Relaxed structures from a DFT study of cyclo[CH2CH2CH2CHCHCH] adsorbed on Mo(321)

They can include metastable forms and reference structures, such as a clean host or a free molecule. Learned potentials proposed many of the starting structures, and made any amorphous part.

A slab (C6H9Mo66), relaxed in rev-vdW-DF2 with the first 30 atoms held:
81
Lattice="9.9571 0 0 -1.9914 11.1768 0 0 0 25" pbc="T T F"
Mo 0 0 6
Mo 7.966 1.863 6
Mo 5.974 3.726 6
Mo 3.983 5.588 6
Mo 1.991 7.451 6
Mo 0 9.314 6
Mo 2.987 0.532 6.841
Mo 0.996 2.395 6.841
Mo 8.961 4.258 6.841
Mo 6.97 6.121 6.841
Mo 4.978 7.983 6.841
Mo 2.987 9.846 6.841
Mo 5.974 1.065 7.683
Mo 3.983 2.927 7.683
Mo 1.991 4.79 7.683
Mo 0 6.653 7.683
Mo 7.966 8.516 7.683
Mo 5.974 10.379 7.683
Mo 8.961 1.597 8.525
Mo 6.97 3.46 8.525
Mo 4.978 5.322 8.525
Mo 2.987 7.185 8.525
Mo 0.996 9.048 8.525
Mo -0.996 10.911 8.525
Mo 3.983 0.266 9.366
Mo 1.991 2.129 9.366
Mo 0 3.992 9.366
Mo 7.966 5.854 9.366
Mo 5.974 7.717 9.366
Mo 3.983 9.58 9.366
Mo 6.99 0.801 10.216
Mo 5.002 2.659 10.221
Mo 3.01 4.523 10.222
Mo 1.016 6.376 10.221
Mo -0.98 8.242 10.216
Mo 6.987 10.112 10.213
Mo 0.035 1.301 11.07
Mo 8.007 3.171 11.071
Mo 6.015 5.032 11.068
Mo 4.016 6.897 11.068
Mo 2.028 8.753 11.069
Mo 0.035 10.621 11.065
Mo 3.02 1.847 11.905
Mo 1.033 3.711 11.913
Mo -0.966 5.583 11.915
Mo 6.966 7.46 11.864
Mo 4.994 9.322 11.878
Mo 3.02 11.162 11.904
Mo 7.983 0.491 12.777
Mo 5.992 2.377 12.775
Mo 4.001 4.247 12.776
Mo 2.004 6.101 12.791
Mo 0.034 7.963 12.756
Mo 7.976 9.794 12.773
Mo 4.974 6.705 13.443
Mo 0.958 1.077 13.477
Mo 8.934 2.957 13.481
Mo 6.951 4.822 13.464
Mo 2.974 8.557 13.474
Mo 0.963 10.405 13.474
Mo 3.944 1.568 14.223
Mo 1.969 3.418 14.232
Mo 3.965 10.876 14.229
Mo -0.046 5.294 14.29
Mo 7.938 7.144 14.324
Mo 5.999 9.024 14.304
H -0.253 9.053 15.677
C -1.049 6.345 16.287
C 7.077 8.032 16.309
C 7.488 6.641 16.405
H -0.817 5.272 16.496
H 6.751 5.845 16.533
H 5.993 8.17 16.532
H 0.946 7.174 16.589
H 7.747 10.088 16.611
C -0.486 8.789 16.73
C -0.084 7.327 16.956
C 7.984 9.072 16.973
H 0.131 9.45 17.358
H -0.074 7.106 18.041
H 7.774 9.064 18.061

A slab (C6H9Mo66), relaxed in rev-vdW-DF2 with the first 30 atoms held:
81
Lattice="9.9571 0 0 -1.9914 11.1768 0 0 0 25" pbc="T T F"
Mo 0 0 6
Mo 7.966 1.863 6
Mo 5.974 3.726 6
Mo 3.983 5.588 6
Mo 1.991 7.451 6
Mo 0 9.314 6
Mo 2.987 0.532 6.841
Mo 0.996 2.395 6.841
Mo 8.961 4.258 6.841
Mo 6.97 6.121 6.841
Mo 4.978 7.983 6.841
Mo 2.987 9.846 6.841
Mo 5.974 1.065 7.683
Mo 3.983 2.927 7.683
Mo 1.991 4.79 7.683
Mo 0 6.653 7.683
Mo 7.966 8.516 7.683
Mo 5.974 10.379 7.683
Mo 8.961 1.597 8.525
Mo 6.97 3.46 8.525
Mo 4.978 5.322 8.525
Mo 2.987 7.185 8.525
Mo 0.996 9.048 8.525
Mo -0.996 10.911 8.525
Mo 3.983 0.266 9.366
Mo 1.991 2.129 9.366
Mo 0 3.992 9.366
Mo 7.966 5.854 9.366
Mo 5.974 7.717 9.366
Mo 3.983 9.58 9.366
Mo 6.987 0.791 10.217
Mo 4.995 2.663 10.213
Mo 3.007 4.524 10.217
Mo 1.018 6.385 10.218
Mo -0.973 8.248 10.22
Mo 6.986 10.104 10.222
Mo 0.038 1.302 11.068
Mo 8.004 3.167 11.067
Mo 6.012 5.03 11.07
Mo 4.028 6.898 11.07
Mo 2.034 8.758 11.063
Mo 0.031 10.623 11.065
Mo 4.982 0.011 11.85
Mo 3.005 1.866 11.875
Mo 1.032 3.707 11.904
Mo -0.962 5.571 11.904
Mo 7.007 7.435 11.912
Mo 5.007 9.305 11.915
Mo 7.975 0.506 12.778
Mo 5.977 2.359 12.769
Mo 3.993 4.233 12.775
Mo 2.009 6.108 12.77
Mo 0.016 7.968 12.77
Mo 7.976 9.822 12.792
Mo 1.011 10.427 13.45
Mo 0.987 1.098 13.475
Mo 8.931 2.95 13.467
Mo 6.935 4.812 13.48
Mo 4.951 6.681 13.483
Mo 2.963 8.54 13.46
Mo 1.983 3.425 14.227
Mo -0.025 5.293 14.221
Mo 7.953 7.144 14.232
Mo 4.022 1.563 14.285
Mo 5.959 9.019 14.292
Mo 4.017 10.891 14.328
H 7.473 1.272 16.107
H 2.464 9.213 16.122
C 6.732 0.479 16.235
C 5.316 0.788 16.289
C 5.134 10.254 16.27
H 5.122 1.881 16.39
H 6.24 10.126 16.351
H 3.378 0.04 16.961
H 4.538 8.281 16.984
C 2.826 9.601 17.099
C 4.332 9.343 17.201
C 2.458 11.087 17.196
H 2.287 9.029 17.871
H 4.589 0.254 18.239
H 4.669 9.527 18.241

A slab (C6H9Mo66), relaxed in rev-vdW-DF2 with the first 30 atoms held:
81
Lattice="9.9571 0 0 -1.9914 11.1768 0 0 0 25" pbc="T T F"
Mo 0 0 6
Mo 7.966 1.863 6
Mo 5.974 3.726 6
Mo 3.983 5.588 6
Mo 1.991 7.451 6
Mo 0 9.314 6
Mo 2.987 0.532 6.841
Mo 0.996 2.395 6.841
Mo 8.961 4.258 6.841
Mo 6.97 6.121 6.841
Mo 4.978 7.983 6.841
Mo 2.987 9.846 6.841
Mo 5.974 1.065 7.683
Mo 3.983 2.927 7.683
Mo 1.991 4.79 7.683
Mo 0 6.653 7.683
Mo 7.966 8.516 7.683
Mo 5.974 10.379 7.683
Mo 8.961 1.597 8.525
Mo 6.97 3.46 8.525
Mo 4.978 5.322 8.525
Mo 2.987 7.185 8.525
Mo 0.996 9.048 8.525
Mo -0.996 10.911 8.525
Mo 3.983 0.266 9.366
Mo 1.991 2.129 9.366
Mo 0 3.992 9.366
Mo 7.966 5.854 9.366
Mo 5.974 7.717 9.366
Mo 3.983 9.58 9.366
Mo 6.994 0.796 10.221
Mo 5.002 2.66 10.222
Mo 3.008 4.513 10.221
Mo 1.012 6.379 10.215
Mo -0.979 8.249 10.212
Mo 6.99 10.115 10.216
Mo 0.042 1.309 11.071
Mo 8.007 3.169 11.068
Mo 6.008 5.035 11.068
Mo 4.02 6.89 11.069
Mo 2.027 8.759 11.065
Mo 0.036 10.615 11.07
Mo 3.025 1.848 11.913
Mo 1.026 3.72 11.914
Mo 8.958 5.597 11.863
Mo 6.986 7.459 11.878
Mo 5.012 9.3 11.904
Mo 3.021 11.161 11.905
Mo 7.984 0.514 12.775
Mo 5.994 2.384 12.776
Mo 3.996 4.239 12.79
Mo 2.026 6.1 12.754
Mo 0.01 7.931 12.774
Mo 7.984 9.805 12.777
Mo 6.968 4.842 13.444
Mo 0.969 1.095 13.482
Mo 8.944 2.959 13.465
Mo 4.967 6.694 13.474
Mo 2.955 8.542 13.474
Mo 0.958 10.391 13.476
Mo 3.962 1.554 14.232
Mo 5.958 9.013 14.229
Mo 3.945 10.881 14.223
Mo 1.948 3.431 14.29
Mo -0.027 5.278 14.323
Mo 7.993 7.161 14.304
H 1.758 7.195 15.658
C 0.957 4.493 16.284
C -0.87 6.183 16.306
C -0.462 4.791 16.409
H 1.189 3.42 16.495
H 8.757 3.998 16.547
H 8.004 6.325 16.534
H 2.955 5.319 16.573
H -0.194 8.24 16.592
C 1.527 6.937 16.713
C 1.927 5.476 16.943
C 0.042 7.225 16.959
H 2.148 7.601 17.336
H 1.943 5.259 18.029
H -0.164 7.225 18.047

A slab (C6H9Mo66), relaxed in rev-vdW-DF2 with the first 30 atoms held:
81
Lattice="9.9571 0 0 -1.9914 11.1768 0 0 0 25" pbc="T T F"
Mo 0 0 6
Mo 7.966 1.863 6
Mo 5.974 3.726 6
Mo 3.983 5.588 6
Mo 1.991 7.451 6
Mo 0 9.314 6
Mo 2.987 0.532 6.841
Mo 0.996 2.395 6.841
Mo 8.961 4.258 6.841
Mo 6.97 6.121 6.841
Mo 4.978 7.983 6.841
Mo 2.987 9.846 6.841
Mo 5.974 1.065 7.683
Mo 3.983 2.927 7.683
Mo 1.991 4.79 7.683
Mo 0 6.653 7.683
Mo 7.966 8.516 7.683
Mo 5.974 10.379 7.683
Mo 8.961 1.597 8.525
Mo 6.97 3.46 8.525
Mo 4.978 5.322 8.525
Mo 2.987 7.185 8.525
Mo 0.996 9.048 8.525
Mo -0.996 10.911 8.525
Mo 3.983 0.266 9.366
Mo 1.991 2.129 9.366
Mo 0 3.992 9.366
Mo 7.966 5.854 9.366
Mo 5.974 7.717 9.366
Mo 3.983 9.58 9.366
Mo 6.993 0.797 10.22
Mo 5.003 2.66 10.226
Mo 3.011 4.512 10.217
Mo 1.016 6.377 10.212
Mo -0.973 8.246 10.21
Mo 6.996 10.111 10.217
Mo 0.038 1.325 11.072
Mo 8.006 3.17 11.07
Mo 6.01 5.03 11.077
Mo 4.028 6.887 11.068
Mo 2.028 8.756 11.066
Mo 0.042 10.615 11.061
Mo 3.024 1.856 11.913
Mo 1.024 3.731 11.928
Mo -0.986 5.574 11.852
Mo 7.007 7.443 11.9
Mo 5.017 9.285 11.895
Mo 3.018 11.15 11.897
Mo 7.977 0.516 12.744
Mo 2.063 6.112 12.75
Mo 5.987 2.379 12.768
Mo 3.999 4.238 12.803
Mo 0.036 7.924 12.77
Mo 7.997 9.839 12.767
Mo 1.009 1.081 13.439
Mo 6.97 4.841 13.489
Mo 4.961 6.685 13.488
Mo 2.963 8.526 13.488
Mo 0.967 10.383 13.482
Mo 8.946 2.968 13.564
Mo 3.989 1.554 14.213
Mo 7.944 7.224 14.23
Mo 5.94 9.035 14.224
Mo 3.969 10.865 14.21
Mo 1.938 3.494 14.335
Mo -0.033 5.341 14.307
H 8.862 1.749 15.11
C 8.43 3.939 15.74
H 1.618 2.257 15.881
H 7.383 4.265 15.894
C 8.627 2.465 16.017
H 7.673 2.017 16.341
C 0.87 4.394 16.299
C -0.538 4.867 16.314
C 1.093 2.933 16.677
H 1.565 5.081 16.795
C -0.204 2.193 17.017
H -0.857 5.647 17.012
H -0.019 1.108 17.09
H 1.81 2.867 17.511
H 9.414 2.544 18.006

A slab (C6H9Mo66), relaxed in rev-vdW-DF2 with the first 30 atoms held:
81
Lattice="9.9571 0 0 -1.9914 11.1768 0 0 0 25" pbc="T T F"
Mo 0 0 6
Mo 7.966 1.863 6
Mo 5.974 3.726 6
Mo 3.983 5.588 6
Mo 1.991 7.451 6
Mo 0 9.314 6
Mo 2.987 0.532 6.841
Mo 0.996 2.395 6.841
Mo 8.961 4.258 6.841
Mo 6.97 6.121 6.841
Mo 4.978 7.983 6.841
Mo 2.987 9.846 6.841
Mo 5.974 1.065 7.683
Mo 3.983 2.927 7.683
Mo 1.991 4.79 7.683
Mo 0 6.653 7.683
Mo 7.966 8.516 7.683
Mo 5.974 10.379 7.683
Mo 8.961 1.597 8.525
Mo 6.97 3.46 8.525
Mo 4.978 5.322 8.525
Mo 2.987 7.185 8.525
Mo 0.996 9.048 8.525
Mo -0.996 10.911 8.525
Mo 3.983 0.266 9.366
Mo 1.991 2.129 9.366
Mo 0 3.992 9.366
Mo 7.966 5.854 9.366
Mo 5.974 7.717 9.366
Mo 3.983 9.58 9.366
Mo 6.99 0.792 10.211
Mo 5.002 2.651 10.212
Mo 2.997 4.526 10.227
Mo 1.02 6.37 10.228
Mo -0.976 8.242 10.224
Mo 6.996 10.106 10.213
Mo 2.021 8.746 11.035
Mo 0.046 1.303 11.07
Mo 8.007 3.169 11.065
Mo 6.009 5.035 11.063
Mo 4.01 6.897 11.071
Mo 0.045 10.62 11.073
Mo 3.026 1.833 11.901
Mo 1.033 3.706 11.912
Mo -0.969 5.559 11.876
Mo 7.006 7.433 11.895
Mo 5.016 9.286 11.912
Mo 3.025 11.146 11.911
Mo 4.027 4.199 12.749
Mo 0.012 7.966 12.74
Mo 7.99 0.524 12.764
Mo 6.016 2.371 12.764
Mo 7.98 9.842 12.785
Mo 2.008 6.135 12.863
Mo 0.982 1.074 13.503
Mo 8.961 2.959 13.494
Mo 6.954 4.801 13.482
Mo 4.953 6.601 13.492
Mo 0.97 10.407 13.477
Mo 2.986 8.539 13.553
Mo 3.947 1.584 14.245
Mo 2.04 3.413 14.245
Mo 7.915 7.17 14.194
Mo 5.983 9.06 14.211
Mo 3.967 10.931 14.236
Mo -0.02 5.252 14.255
C 3.074 6.79 15.086
C 1.962 5.75 15.328
H 4.076 6.259 15.284
H 0.217 8.072 15.644
H 2.518 4.835 15.729
C 3.041 8.108 15.767
H -0.123 5.692 16.244
H 4.044 8.359 16.151
C 0.922 6.165 16.392
C 0.686 7.665 16.564
C 1.986 8.408 16.816
H 1.792 9.492 16.872
H 1.206 5.705 17.355
H -0.027 7.825 17.389
H 2.382 8.108 17.808
